Relaxed point defects in YbZrSc2S6 (C2/m)

Each is one defect in a periodic cell, named by the atoms that it adds and removes. Nearby atoms may have rearranged, and its site needn't be the most stable one. Unless it was free, the lattice is the bulk crystal's, which may come from another functional.

One S vacancy (S35Sc12Yb6Zr6, net moment 0.9 μB), relaxed in r2SCAN+rVV10:
59
Lattice="-9.5648 5.5391 0.0018 -7.4536 -5.5391 -6.332 -11.6759 -5.5391 6.3356" pbc="T T T"
S -9.596 -3.676 -4.876
S -12.724 -1.831 -4.871
S -15.957 0.004 -4.858
Yb -14.847 -5.517 -3.181
Yb -8.529 -5.528 -3.151
Yb -11.77 -0.007 -3.095
S -13.843 -7.356 -1.458
S -16.974 -5.541 -1.49
S -17.009 -9.247 -1.435
S -20.215 -7.357 -1.418
S -23.371 -5.537 -1.408
S -10.65 -5.538 -1.428
S -20.216 -3.721 -1.412
S -13.83 -3.698 -1.43
S -7.456 -3.703 -1.439
S -17.023 -1.837 -1.434
S -10.64 -1.835 -1.44
S -4.262 -1.845 -1.448
S -13.839 -0.006 -1.425
S -7.461 -0.002 -1.442
S -10.637 1.828 -1.446
Sc -22.378 -7.49 -0.083
Zr -18.974 -5.541 -0.118
Sc -22.372 -3.596 -0.072
Sc -19.145 -9.234 0.008
Sc -15.937 -7.418 0.034
Zr -25.524 -5.544 0.028
Zr -12.76 -5.518 0.037
Sc -15.93 -3.656 0.036
Sc -9.573 -3.682 0.026
Sc -19.147 -1.85 0.022
Sc -12.76 -1.856 0.036
Sc -6.387 -1.858 0.014
Zr -15.969 0.003 0.026
Zr -9.576 -0.002 0.028
Zr -3.188 -0.026 0.007
Sc -6.396 1.847 0.009
Sc -12.765 1.856 0.025
Sc -9.57 3.682 0.013
S -18.117 -7.353 1.455
S -14.894 -5.542 1.47
S -24.406 -3.713 1.477
S -18.12 -3.745 1.463
S -11.696 -3.703 1.494
S -21.275 -1.869 1.476
S -14.895 -1.837 1.49
S -8.504 -1.831 1.481
S -18.076 -0.006 1.48
S -11.694 0.003 1.482
S -5.305 0.001 1.454
S -14.889 1.837 1.476
S -8.502 1.845 1.475
S -11.692 3.704 1.477
Yb -17.024 -5.565 3.175
Yb -20.195 -0.014 3.187
Yb -13.825 0.005 3.177
S -12.751 -5.544 4.89
S -15.951 -3.727 4.858
S -19.118 -1.837 4.895
